Relaxed structures: amorphous Y0.7Mg0.3O1.35 on 4H-SiC

The learned potential PET-MAD made the insulator by melting and quenching. DFT then relaxed each cell, the stacks only partly.

A periodic stack with two interfaces, and hydrogen caps where the channel is cut (C120H24Mg12O66Si120Y28), relaxed in r2SCAN:
370
Lattice="9.2284 5.328 0 -9.2284 5.328 0 0 0 44.5917" pbc="T T T"
Si -1.588 2.731 0.004
Si 4.645 2.69 0.022
Si -3.089 5.323 0.027
Si 0.029 5.338 0.002
Si -1.506 7.969 0.02
Si 1.508 8.021 -0.002
Si 3.1 5.322 0.088
C -0.019 1.81 0.547
C -3.094 1.788 0.615
C 3.082 1.808 0.6
C -4.632 4.428 0.592
C 1.545 4.438 0.638
C -7.697 4.482 0.575
C -1.535 4.478 0.643
C -3.07 7.105 0.627
C 3.042 7.108 0.649
C -1.511 9.774 0.564
C 4.652 4.451 0.653
C 0.007 7.104 0.65
Si -0.002 1.78 2.48
Si 3.076 1.783 2.501
Si -7.694 4.45 2.486
Si -4.619 4.434 2.499
Si -1.537 4.447 2.521
Si 1.536 4.436 2.519
Si 4.625 4.44 2.529
Si -3.075 7.102 2.519
Si 0.002 7.101 2.522
Si 3.069 7.106 2.522
Si 6.147 7.104 2.507
Si -1.527 9.769 2.488
C -1.538 0.888 3.142
C 1.538 0.888 3.142
C -6.152 3.552 3.142
C -3.076 3.552 3.142
C 0 3.552 3.142
C 3.076 3.552 3.142
C 6.152 3.552 3.142
C -4.614 6.216 3.142
C -1.538 6.216 3.142
C 1.538 6.216 3.142
C 4.614 6.216 3.142
C 0 8.88 3.142
Si -1.538 0.888 5.036
Si 1.538 0.888 5.036
Si -6.152 3.552 5.036
Si -3.076 3.552 5.036
Si 0 3.552 5.036
Si 3.076 3.552 5.036
Si 6.152 3.552 5.036
Si -4.614 6.216 5.036
Si -1.538 6.216 5.036
Si 1.538 6.216 5.036
Si 4.614 6.216 5.036
Si 0 8.88 5.036
C -3.076 1.776 5.666
C 0 1.776 5.666
C 3.076 1.776 5.666
C -7.69 4.44 5.666
C -4.614 4.44 5.666
C -1.538 4.44 5.666
C 1.538 4.44 5.666
C 4.614 4.44 5.666
C 7.69 4.44 5.666
C -3.076 7.104 5.666
C 0 7.104 5.666
C 3.076 7.104 5.666
Si -3.076 1.776 7.554
Si 0 1.776 7.554
Si 3.076 1.776 7.554
Si -7.69 4.44 7.554
Si -4.614 4.44 7.554
Si -1.538 4.44 7.554
Si 1.538 4.44 7.554
Si 4.614 4.44 7.554
Si 7.69 4.44 7.554
Si -3.076 7.104 7.554
Si 0 7.104 7.554
Si 3.076 7.104 7.554
C 0 0 8.178
C -4.614 2.664 8.178
C -1.538 2.664 8.178
C 1.538 2.664 8.178
C 4.614 2.664 8.178
C -6.152 5.328 8.178
C -3.076 5.328 8.178
C 0 5.328 8.178
C 3.076 5.328 8.178
C 6.152 5.328 8.178
C -1.538 7.992 8.178
C 1.538 7.992 8.178
Si 0 0 10.071
Si -4.614 2.664 10.071
Si -1.538 2.664 10.071
Si 1.538 2.664 10.071
Si 4.614 2.664 10.071
Si -6.152 5.328 10.071
Si -3.076 5.328 10.071
Si 0 5.328 10.071
Si 3.076 5.328 10.071
Si 6.152 5.328 10.071
Si -1.538 7.992 10.071
Si 1.538 7.992 10.071
C -3.076 1.776 10.702
C 0 1.776 10.702
C 3.076 1.776 10.702
C -7.69 4.44 10.702
C -4.614 4.44 10.702
C -1.538 4.44 10.702
C 1.538 4.44 10.702
C 4.614 4.44 10.702
C 7.69 4.44 10.702
C -3.076 7.104 10.702
C 0 7.104 10.702
C 3.076 7.104 10.702
H -3.076 1.776 11.772
H 0 1.776 11.772
H 3.076 1.776 11.772
H -7.69 4.44 11.772
H -4.614 4.44 11.772
H -1.538 4.44 11.772
H 1.538 4.44 11.772
H 4.614 4.44 11.772
H 7.69 4.44 11.772
H -3.076 7.104 11.772
H 0 7.104 11.772
H 3.076 7.104 11.772
H -3.076 1.776 15.632
H 0 1.776 15.632
H 3.076 1.776 15.632
H -7.69 4.44 15.632
H -4.614 4.44 15.632
H -1.538 4.44 15.632
H 1.538 4.44 15.632
H 4.614 4.44 15.632
H 7.69 4.44 15.632
H -3.076 7.104 15.632
H 0 7.104 15.632
H 3.076 7.104 15.632
C -3.076 1.776 16.702
C 0 1.776 16.702
C 3.076 1.776 16.702
C -7.69 4.44 16.702
C -4.614 4.44 16.702
C -1.538 4.44 16.702
C 1.538 4.44 16.702
C 4.614 4.44 16.702
C 7.69 4.44 16.702
C -3.076 7.104 16.702
C 0 7.104 16.702
C 3.076 7.104 16.702
Si 0 0 17.333
Si -4.614 2.664 17.333
Si -1.538 2.664 17.333
Si 1.538 2.664 17.333
Si 4.614 2.664 17.333
Si -6.152 5.328 17.333
Si -3.076 5.328 17.333
Si 0 5.328 17.333
Si 3.076 5.328 17.333
Si 6.152 5.328 17.333
Si -1.538 7.992 17.333
Si 1.538 7.992 17.333
C 0 0 19.227
C -4.614 2.664 19.227
C -1.538 2.664 19.227
C 1.538 2.664 19.227
C 4.614 2.664 19.227
C -6.152 5.328 19.227
C -3.076 5.328 19.227
C 0 5.328 19.227
C 3.076 5.328 19.227
C 6.152 5.328 19.227
C -1.538 7.992 19.227
C 1.538 7.992 19.227
Si -3.076 1.776 19.85
Si 0 1.776 19.85
Si 3.076 1.776 19.85
Si -7.69 4.44 19.85
Si -4.614 4.44 19.85
Si -1.538 4.44 19.85
Si 1.538 4.44 19.85
Si 4.614 4.44 19.85
Si 7.69 4.44 19.85
Si -3.076 7.104 19.85
Si 0 7.104 19.85
Si 3.076 7.104 19.85
C -3.076 1.776 21.738
C 0 1.776 21.738
C 3.076 1.776 21.738
C -7.69 4.44 21.738
C -4.614 4.44 21.738
C -1.538 4.44 21.738
C 1.538 4.44 21.738
C 4.614 4.44 21.738
C 7.69 4.44 21.738
C -3.076 7.104 21.738
C 0 7.104 21.738
C 3.076 7.104 21.738
Si -1.538 0.888 22.368
Si 1.538 0.888 22.368
Si -6.152 3.552 22.368
Si -3.076 3.552 22.368
Si 0 3.552 22.368
Si 3.076 3.552 22.368
Si 6.152 3.552 22.368
Si -4.614 6.216 22.368
Si -1.538 6.216 22.368
Si 1.538 6.216 22.368
Si 4.614 6.216 22.368
Si 0 8.88 22.368
C -1.538 0.888 24.262
C 1.538 0.888 24.262
C -6.152 3.552 24.262
C -3.076 3.552 24.262
C 0 3.552 24.262
C 3.076 3.552 24.262
C 6.152 3.552 24.262
C -4.614 6.216 24.262
C -1.538 6.216 24.262
C 1.538 6.216 24.262
C 4.614 6.216 24.262
C 0 8.88 24.262
Si 0.003 1.775 24.906
Si 3.071 1.775 24.902
Si -4.618 4.432 24.904
Si -1.537 4.44 24.898
Si 1.534 4.437 24.893
Si 4.622 4.434 24.891
Si -3.076 7.113 24.897
Si 0.005 7.096 24.897
Si 3.075 7.099 24.877
Si 6.151 7.093 24.885
Si -1.537 9.765 24.895
Si 1.534 9.763 24.901
C 3.072 7.074 26.745
C -0.001 1.776 26.816
C 3.057 1.764 26.805
C -4.626 4.411 26.828
C -1.547 4.434 26.808
C 1.528 4.428 26.79
C 4.628 4.415 26.774
C -3.076 7.125 26.797
C 0.016 7.073 26.785
C 6.15 7.063 26.759
C -1.529 9.75 26.78
C 1.524 9.746 26.796
Si 3.09 5.3 27.338
Si -1.571 2.634 27.392
Si 4.585 2.658 27.45
Si -6.193 5.315 27.406
Si 0.002 5.315 27.439
Si 6.171 5.289 27.43
Si -3.083 5.36 27.368
Si 4.606 7.901 27.391
Si -1.493 7.979 27.405
Si 1.559 7.952 27.43
Si -0.013 10.646 27.42
Si 1.534 2.671 27.453
O -1.661 2.61 29.028
O 3.156 5.261 28.969
O -3.15 5.434 29.024
O 4.582 7.806 29.037
O 1.589 7.918 29.049
O -1.375 7.969 29.047
O 4.514 2.63 29.092
O 1.597 2.77 29.122
O 0.001 5.229 29.117
O -6.186 5.294 29.075
O 6.189 5.294 29.078
O 9.17 5.336 29.064
Mg -4.64 4.3 29.602
Mg 4.63 6.021 30.006
Y -1.694 4.384 30.339
Y 1.735 4.675 30.394
Y -3.019 7.838 30.426
Y 0.338 8.918 30.411
Y -1.429 1.006 30.578
Y -6.635 6.819 30.595
O -3.885 3.982 31.343
O -1.759 9.404 31.474
O -0.688 2.964 31.557
O -8.234 5.603 31.594
O 3.111 5.944 31.569
O -1.892 6.194 31.737
O 5.788 6.373 31.77
O -4.702 6.877 31.767
O 2.263 3.209 32.272
Y 4.125 7.741 32.275
O 1.068 8.129 32.439
Mg -3.57 5.452 32.477
Y -0.561 6.825 33.313
Y 6.561 4.895 33.385
Y 0.303 2.687 33.45
Y 0.701 10.059 33.582
Y 2.831 5.1 33.67
O -0.97 0.839 33.798
O 0.626 5.039 33.866
Y -5.391 7.239 33.872
O 4.671 3.931 34.12
O -1.057 8.796 34.105
O -4.341 5.352 34.194
O 3.65 7.112 34.206
O 1.897 1.13 34.499
O -1.707 6.343 35.295
O -0.414 2.886 35.509
Mg -1.119 1.075 35.923
Y -0.025 4.876 36.141
O 2.816 5.091 36.066
Mg 4.627 4.125 36.217
O 6.517 5 36.194
Y -3.556 5.394 36.234
Y 2.806 7.368 36.169
Y -1.187 8.382 36.222
O -4.948 7.321 36.354
O 0.258 10.238 36.437
O -5.973 4.172 36.597
Y -6.996 5.977 36.66
O 0.666 7.069 36.686
O -1.8 4.859 37.741
O -1.204 1.472 37.924
O 4.045 7.108 38.007
O 0.768 4.46 38.187
O -4.376 5.45 38.283
O 4.646 4.278 38.366
O -1.29 8.284 38.401
Y 5.999 6.193 38.482
Y 2.69 5.243 38.664
Y -0.306 10.264 38.682
Mg -0.715 3.216 38.901
Y -0.235 6.457 38.945
Y -5.791 3.791 38.978
Y -4.38 7.487 38.955
O -7.445 5.298 39.094
Mg -2.91 4.78 39.522
O 1.794 7.33 39.643
O -2.832 2.591 40.07
O 7.136 5.033 40.118
O -1.019 4.946 40.426
O 0.133 2.178 40.497
O 3.49 2.116 40.635
O -2.943 6.934 40.573
O -4.679 4.509 40.693
O 2.223 4.804 40.73
Y -7.492 6.232 41.343
Mg 0.45 3.991 41.524
Y -1.599 1.323 41.555
Y -2.759 8.883 41.669
Mg -4.548 6.205 41.84
Y 2.624 6.869 41.775
Mg -3.528 3.543 41.941
Mg 3.159 3.608 41.987
Mg -1.534 6.036 42.017
O 0.019 0.196 42.792
O 1.587 2.749 42.865
O 4.74 2.738 42.936
O 6.269 5.342 42.92
O -6.117 5.522 42.921
O 4.439 7.828 42.929
O -1.791 2.906 42.962
O -3.122 5.308 42.951
O 0.039 5.321 42.958
O -1.499 7.824 42.955
O 1.434 8.029 42.971
O 3.197 5.242 43.065
Si 0.01 0.038 44.463
Si 1.539 2.692 44.542
Si -6.151 5.362 44.549
Si 6.17 5.349 44.577
Si 4.557 7.954 44.569

A periodic stack with two interfaces, and hydrogen caps where the channel is cut (C120H24Mg12O66Si120Y28), relaxed in r2SCAN:
370
Lattice="9.2284 5.328 0 -9.2284 5.328 0 0 0 44.8507" pbc="T T T"
Si 0.012 0.017 0.025
Si 1.535 2.689 0.011
Si -6.177 5.319 0.003
Si -0.04 5.337 0.013
Si -1.547 8.015 0.002
Si 4.592 8 0.035
C -3.08 1.788 0.607
C 0.019 1.781 0.646
C 3.07 1.777 0.588
C -4.628 4.449 0.615
C -1.546 4.428 0.631
C 4.59 4.438 0.583
C 1.513 4.459 0.62
C 7.675 4.467 0.605
C -3.083 7.093 0.574
C -0.022 7.109 0.622
C 3.055 7.107 0.615
C 1.523 9.755 0.631
Si -3.076 1.777 2.507
Si 0.006 1.777 2.522
Si -4.615 4.444 2.508
Si -1.54 4.438 2.51
Si 1.533 4.442 2.514
Si 4.61 4.438 2.49
Si 7.687 4.445 2.508
Si -6.151 7.103 2.494
Si -3.079 7.099 2.485
Si -0.003 7.104 2.51
Si 3.072 7.103 2.509
Si 1.536 9.763 2.512
C -1.538 0.888 3.142
C 1.538 0.888 3.142
C -6.152 3.552 3.142
C -3.076 3.552 3.142
C 0 3.552 3.142
C 3.076 3.552 3.142
C 6.152 3.552 3.142
C -4.614 6.216 3.142
C -1.538 6.216 3.142
C 1.538 6.216 3.142
C 4.614 6.216 3.142
C 0 8.88 3.142
Si -1.538 0.888 5.036
Si 1.538 0.888 5.036
Si -6.152 3.552 5.036
Si -3.076 3.552 5.036
Si 0 3.552 5.036
Si 3.076 3.552 5.036
Si 6.152 3.552 5.036
Si -4.614 6.216 5.036
Si -1.538 6.216 5.036
Si 1.538 6.216 5.036
Si 4.614 6.216 5.036
Si 0 8.88 5.036
C -3.076 1.776 5.666
C 0 1.776 5.666
C 3.076 1.776 5.666
C -7.69 4.44 5.666
C -4.614 4.44 5.666
C -1.538 4.44 5.666
C 1.538 4.44 5.666
C 4.614 4.44 5.666
C 7.69 4.44 5.666
C -3.076 7.104 5.666
C 0 7.104 5.666
C 3.076 7.104 5.666
Si -3.076 1.776 7.554
Si 0 1.776 7.554
Si 3.076 1.776 7.554
Si -7.69 4.44 7.554
Si -4.614 4.44 7.554
Si -1.538 4.44 7.554
Si 1.538 4.44 7.554
Si 4.614 4.44 7.554
Si 7.69 4.44 7.554
Si -3.076 7.104 7.554
Si 0 7.104 7.554
Si 3.076 7.104 7.554
C 0 0 8.178
C -4.614 2.664 8.178
C -1.538 2.664 8.178
C 1.538 2.664 8.178
C 4.614 2.664 8.178
C -6.152 5.328 8.178
C -3.076 5.328 8.178
C 0 5.328 8.178
C 3.076 5.328 8.178
C 6.152 5.328 8.178
C -1.538 7.992 8.178
C 1.538 7.992 8.178
Si 0 0 10.071
Si -4.614 2.664 10.071
Si -1.538 2.664 10.071
Si 1.538 2.664 10.071
Si 4.614 2.664 10.071
Si -6.152 5.328 10.071
Si -3.076 5.328 10.071
Si 0 5.328 10.071
Si 3.076 5.328 10.071
Si 6.152 5.328 10.071
Si -1.538 7.992 10.071
Si 1.538 7.992 10.071
C -3.076 1.776 10.702
C 0 1.776 10.702
C 3.076 1.776 10.702
C -7.69 4.44 10.702
C -4.614 4.44 10.702
C -1.538 4.44 10.702
C 1.538 4.44 10.702
C 4.614 4.44 10.702
C 7.69 4.44 10.702
C -3.076 7.104 10.702
C 0 7.104 10.702
C 3.076 7.104 10.702
H -3.076 1.776 11.772
H 0 1.776 11.772
H 3.076 1.776 11.772
H -7.69 4.44 11.772
H -4.614 4.44 11.772
H -1.538 4.44 11.772
H 1.538 4.44 11.772
H 4.614 4.44 11.772
H 7.69 4.44 11.772
H -3.076 7.104 11.772
H 0 7.104 11.772
H 3.076 7.104 11.772
H -3.076 1.776 15.632
H 0 1.776 15.632
H 3.076 1.776 15.632
H -7.69 4.44 15.632
H -4.614 4.44 15.632
H -1.538 4.44 15.632
H 1.538 4.44 15.632
H 4.614 4.44 15.632
H 7.69 4.44 15.632
H -3.076 7.104 15.632
H 0 7.104 15.632
H 3.076 7.104 15.632
C -3.076 1.776 16.702
C 0 1.776 16.702
C 3.076 1.776 16.702
C -7.69 4.44 16.702
C -4.614 4.44 16.702
C -1.538 4.44 16.702
C 1.538 4.44 16.702
C 4.614 4.44 16.702
C 7.69 4.44 16.702
C -3.076 7.104 16.702
C 0 7.104 16.702
C 3.076 7.104 16.702
Si 0 0 17.333
Si -4.614 2.664 17.333
Si -1.538 2.664 17.333
Si 1.538 2.664 17.333
Si 4.614 2.664 17.333
Si -6.152 5.328 17.333
Si -3.076 5.328 17.333
Si 0 5.328 17.333
Si 3.076 5.328 17.333
Si 6.152 5.328 17.333
Si -1.538 7.992 17.333
Si 1.538 7.992 17.333
C 0 0 19.227
C -4.614 2.664 19.227
C -1.538 2.664 19.227
C 1.538 2.664 19.227
C 4.614 2.664 19.227
C -6.152 5.328 19.227
C -3.076 5.328 19.227
C 0 5.328 19.227
C 3.076 5.328 19.227
C 6.152 5.328 19.227
C -1.538 7.992 19.227
C 1.538 7.992 19.227
Si -3.076 1.776 19.85
Si 0 1.776 19.85
Si 3.076 1.776 19.85
Si -7.69 4.44 19.85
Si -4.614 4.44 19.85
Si -1.538 4.44 19.85
Si 1.538 4.44 19.85
Si 4.614 4.44 19.85
Si 7.69 4.44 19.85
Si -3.076 7.104 19.85
Si 0 7.104 19.85
Si 3.076 7.104 19.85
C -3.076 1.776 21.738
C 0 1.776 21.738
C 3.076 1.776 21.738
C -7.69 4.44 21.738
C -4.614 4.44 21.738
C -1.538 4.44 21.738
C 1.538 4.44 21.738
C 4.614 4.44 21.738
C 7.69 4.44 21.738
C -3.076 7.104 21.738
C 0 7.104 21.738
C 3.076 7.104 21.738
Si -1.538 0.888 22.369
Si 1.538 0.888 22.369
Si -6.152 3.552 22.369
Si -3.076 3.552 22.369
Si 0 3.552 22.369
Si 3.076 3.552 22.369
Si 6.152 3.552 22.369
Si -4.614 6.216 22.369
Si -1.538 6.216 22.369
Si 1.538 6.216 22.369
Si 4.614 6.216 22.369
Si 0 8.88 22.369
C -1.538 0.888 24.262
C 1.538 0.888 24.262
C -6.152 3.552 24.262
C -3.076 3.552 24.262
C 0 3.552 24.262
C 3.076 3.552 24.262
C 6.152 3.552 24.262
C -4.614 6.216 24.262
C -1.538 6.216 24.262
C 1.538 6.216 24.262
C 4.614 6.216 24.262
C 0 8.88 24.262
Si -0.007 1.77 24.884
Si -7.683 4.446 24.882
Si -4.617 4.434 24.904
Si -1.532 4.439 24.901
Si 1.538 4.447 24.88
Si 4.616 4.441 24.902
Si -6.149 7.101 24.873
Si -3.077 7.099 24.895
Si -0.001 7.102 24.906
Si 3.085 7.098 24.89
Si 6.153 7.099 24.916
Si -1.533 9.767 24.921
C -6.146 7.102 26.745
C -0.008 1.766 26.771
C -4.614 4.422 26.804
C -1.516 4.44 26.806
C 1.542 4.449 26.753
C 4.625 4.435 26.806
C -7.66 4.457 26.758
C -3.08 7.083 26.803
C 0.009 7.107 26.826
C 3.097 7.083 26.766
C 6.162 7.091 26.831
C -1.517 9.76 26.86
Si 1.535 2.669 27.299
Si 1.587 8.011 27.343
Si -1.526 2.66 27.425
Si 4.6 2.656 27.383
Si -9.167 5.335 27.429
Si -6.132 5.343 27.426
Si -3.073 5.29 27.397
Si 0.032 5.327 27.447
Si 3.075 5.314 27.421
Si -1.548 7.961 27.444
Si 6.153 5.315 27.479
Si 4.609 7.968 27.467
O 1.516 2.665 28.916
O 4.525 2.613 29.047
O 1.736 8.095 28.951
O -1.497 2.748 29.089
O -3.075 5.225 29.062
O 6.144 5.221 29.136
O -9.022 5.322 29.091
O 0.148 5.317 29.111
O 3.046 5.301 29.065
O -6.155 5.462 29.075
O -1.696 7.907 29.116
O 4.652 7.962 29.101
Mg 2.903 1.902 29.917
Mg -7.385 4.336 30.119
Mg 4.548 4.813 30.289
Y -1.299 9.742 30.285
Y -3.128 3.464 30.378
Y 0.222 3.466 30.41
Y 1.635 6.516 30.387
Y -3.24 6.961 30.393
O 0.439 8.503 31.154
O 1.994 2.525 31.598
O 5.063 3.236 31.576
O 3.417 5.892 31.714
O -1.363 3.168 31.899
O -3.226 5.266 31.944
O -6.545 4.7 31.97
O 0.655 5.161 31.965
O 7.054 5.15 32.109
Y 2.515 4.231 32.932
Mg -7.049 6.384 32.853
Y -1.261 5.283 33.084
Y 0.859 8.866 33.21
Y -1.558 1.474 33.315
Mg 4.131 6.695 33.399
O -1.332 7.505 33.449
Y 6.062 3.696 33.519
Y -4.879 4.484 33.451
O 0.507 0.409 33.569
O -3.553 2.536 33.684
O 2.816 8.062 34.037
O -5.548 6.493 34.122
O 4.246 4.883 34.227
O 1.588 4.285 34.944
O 7.294 5.06 34.97
O -1.384 5.266 35.316
O -0.989 2.318 35.364
O 0.506 8.757 35.486
Y 0.09 0.342 35.786
O -4.66 4.285 35.765
Y -1.28 7.438 35.76
O -3.387 8.143 35.755
Mg -0.047 3.927 35.93
Y -3.113 2.749 36.069
Y 3.246 4.693 36.293
Y -5.009 6.505 36.316
Y 2.577 8.632 36.259
Mg 6.17 4.739 36.49
O -7.035 5.461 36.686
O 4.898 6.333 36.753
O 3.328 2.903 37.652
O 0.016 3.81 37.889
O 8.698 5.524 37.903
O -0.782 7.299 37.938
O 2.435 5.626 38.083
O -2.65 3.124 38.155
O -3.849 6.057 38.309
O 6.046 4.342 38.373
O 2.004 8.482 38.378
Y -1.597 5.253 38.635
Mg 1.808 3.811 38.768
Y -7.58 5.17 38.846
Mg 1.039 6.832 38.789
Mg -1.299 9.12 38.92
Y -0.934 1.993 39.117
Y 4.815 6.214 39.204
Y -4.219 8.083 39.385
Mg -4.363 4.534 39.578
O 1.071 2.647 40.262
O 0.17 5.776 40.283
O 3.933 4.457 40.449
O -6.089 5.334 40.407
O 4.408 8.054 40.372
O -2.548 4.702 40.505
O 6.794 6.481 40.478
O -2.225 8.181 40.491
O 0.164 10.326 40.456
Y 1.357 4.554 41.85
Y 1.551 1.052 41.891
Y -2.966 2.945 41.897
Y 7.723 4.612 41.907
Y -1.648 6.348 41.881
Y 2.972 8.775 41.941
Mg 4.494 4.443 42.384
O 4.604 2.693 43.123
O 0.055 0.074 43.223
O -1.413 2.588 43.225
O -4.676 2.715 43.228
O 1.522 2.776 43.197
O -2.993 5.165 43.168
O -6.276 5.256 43.203
O 2.959 5.31 43.173
O -0.088 5.368 43.198
O 6.063 5.354 43.167
O 1.505 7.955 43.18
O -1.509 8.097 43.208
Si -4.619 7.971 44.744
Si -1.502 2.654 44.846
Si -3.077 5.296 44.804
Si 3.037 5.343 44.838
Si 6.122 5.347 44.837
Si 1.503 7.982 44.813
